Relaxed structures: Fm-3m DyH2(111) on Im-3m W(110)

5 cells of DyH2(111) on 8 of W(110), with [1-21] along [001]; the film is strained by −0.2% and −2.2% in the plane and +0.5% along its normal. The learned potential PET-MAD placed the film on the substrate, for up to three pairs of terminations. DFT then relaxed up to 6 Å on each side of the interface, with the rest of the substrate held and the rest of the film rigid, and the same atoms of each slab alone.

The interface (20 Dy, 40 H and 48 W atoms), relaxed in r2SCAN+rVV10:
108
Lattice="-3.6475 -5.1584 0 5.4713 -7.7376 0 0 0 38.4" pbc="T T F"
W -0.911 -9.024 7.295
W 1.825 -9.024 7.295
W -1.823 -6.445 7.295
W 0.913 -6.445 7.295
W 3.648 -6.445 7.295
W -2.735 -3.866 7.295
W 0.001 -3.866 7.295
W -0.911 -1.287 7.295
W 0.913 -10.315 9.446
W 0.001 -7.736 9.446
W 2.737 -7.736 9.446
W -3.646 -5.157 9.446
W -0.911 -5.157 9.446
W 1.825 -5.157 9.446
W -1.823 -2.578 9.446
W 0.913 -2.578 9.446
W 1.824 -9.027 11.674
W -1.824 -6.448 11.674
W 0.912 -6.448 11.674
W 3.647 -6.448 11.674
W -2.736 -3.869 11.674
W 0 -3.869 11.674
W 2.736 -3.869 11.674
W -0.912 -1.29 11.674
W 0.91 -10.317 13.907
W 0 -7.741 13.914
W 2.738 -7.739 13.905
W -0.912 -5.163 13.908
W 1.821 -5.16 13.914
W -1.825 -2.581 13.916
W 0.911 -2.577 13.904
W -0.001 -0.002 13.906
W 1.813 -9.022 16.139
W -1.831 -6.457 16.143
W 0.918 -6.46 16.145
W 3.641 -6.459 16.144
W -2.735 -3.867 16.128
W 0.011 -3.876 16.138
W 2.724 -3.87 16.143
W -0.911 -1.292 16.142
W 0.93 -10.252 18.231
W -0.853 -5.122 18.226
W 2.749 -7.802 18.352
W -0.067 -7.734 18.438
W 1.852 -5.222 18.441
W -1.852 -2.623 18.366
W 0.847 -2.59 18.353
W -0.001 -0.001 18.416
H -0.556 -7.345 20.225
H 2.368 -5.546 20.23
H 1.857 -12.839 20.305
Dy -1.501 -5.252 21.049
Dy 1.011 -10.893 21.053
Dy 4.322 -9.353 21.102
Dy 1.419 -7.354 21.123
Dy 1.701 -3.685 21.125
H 3.008 -11.211 21.811
H 0.068 -9.024 21.892
H 3.542 -7.389 21.886
H 0.578 -5.517 21.892
H 0.962 -1.696 21.885
H 2.238 -9.228 21.96
H -0.338 -3.541 21.966
H 1.021 -10.916 23.317
H 4.321 -9.354 23.347
H -1.525 -5.249 23.316
H 1.403 -7.311 23.371
H 1.747 -3.686 23.37
Dy 3.097 -11.084 24.105
Dy 0.162 -9.022 24.113
Dy 3.492 -7.438 24.129
Dy 0.547 -5.424 24.112
Dy 0.933 -1.76 24.131
H 2.269 -9.169 24.849
H -0.292 -3.49 24.849
H 1.905 -12.771 24.855
H -0.652 -7.119 24.862
H 2.613 -5.561 24.861
H 3.107 -11.064 26.321
H 0.189 -9.001 26.321
H 3.471 -7.454 26.321
H 0.553 -5.39 26.321
H 0.918 -1.779 26.321
Dy 1.898 -12.774 27.083
Dy 2.262 -9.163 27.083
Dy -0.656 -7.099 27.083
Dy 2.627 -5.552 27.083
Dy -0.291 -3.489 27.083
H 1.054 -10.871 27.876
H 4.337 -9.324 27.876
H 1.419 -7.26 27.876
H -1.499 -5.197 27.876
H 1.783 -3.65 27.876
H 1.901 -12.77 29.361
H 2.266 -9.159 29.361
H -0.652 -7.096 29.361
H 2.631 -5.548 29.361
H -0.288 -3.485 29.361
Dy 1.06 -10.868 30.068
Dy 4.343 -9.32 30.068
Dy 1.425 -7.257 30.068
Dy -1.493 -5.194 30.068
Dy 1.79 -3.646 30.068
H 3.13 -11.028 31.016
H 0.212 -8.965 31.016
H 3.495 -7.417 31.016
H 0.577 -5.354 31.016
H 0.941 -1.743 31.016

The strained slab of Fm-3m DyH2(111) alone (20 Dy and 40 H atoms), relaxed in r2SCAN+rVV10:
60
Lattice="-3.6475 -5.1584 0 5.4713 -7.7376 0 0 0 24" pbc="T T F"
H 1.859 -12.825 6.642
H 2.224 -9.214 6.642
H -0.694 -7.151 6.642
H 2.589 -5.603 6.642
H -0.329 -3.54 6.642
Dy 1.013 -10.926 7.604
Dy 4.296 -9.378 7.604
Dy 1.378 -7.315 7.604
Dy -1.54 -5.252 7.604
Dy 1.743 -3.704 7.604
H 3.09 -11.084 8.251
H 0.172 -9.021 8.251
H 3.454 -7.473 8.251
H 0.536 -5.41 8.251
H 0.901 -1.799 8.251
H 1.023 -10.917 9.748
H 4.306 -9.37 9.748
H 1.387 -7.306 9.748
H -1.531 -5.243 9.748
H 1.752 -3.695 9.748
Dy 3.099 -11.077 10.513
Dy 0.181 -9.014 10.513
Dy 3.463 -7.466 10.513
Dy 0.545 -5.403 10.513
Dy 0.91 -1.792 10.513
H 1.892 -12.784 11.29
H 2.256 -9.173 11.291
H -0.662 -7.109 11.291
H 2.621 -5.562 11.291
H -0.297 -3.498 11.29
H 3.098 -11.078 12.738
H 0.18 -9.015 12.738
H 3.463 -7.467 12.738
H 0.545 -5.404 12.738
H 0.91 -1.793 12.738
Dy 1.889 -12.787 13.501
Dy 2.254 -9.176 13.501
Dy -0.664 -7.113 13.501
Dy 2.618 -5.565 13.501
Dy -0.3 -3.502 13.501
H 1.045 -10.885 14.294
H 4.328 -9.337 14.294
H 1.41 -7.274 14.294
H -1.508 -5.21 14.294
H 1.775 -3.663 14.294
H 1.892 -12.784 15.779
H 2.257 -9.173 15.779
H -0.661 -7.109 15.779
H 2.622 -5.562 15.779
H -0.296 -3.498 15.779
Dy 1.051 -10.882 16.486
Dy 4.334 -9.334 16.486
Dy 1.416 -7.271 16.486
Dy -1.502 -5.207 16.486
Dy 1.781 -3.66 16.486
H 3.121 -11.041 17.434
H 0.203 -8.978 17.434
H 3.486 -7.431 17.434
H 0.568 -5.367 17.434
H 0.933 -1.756 17.434
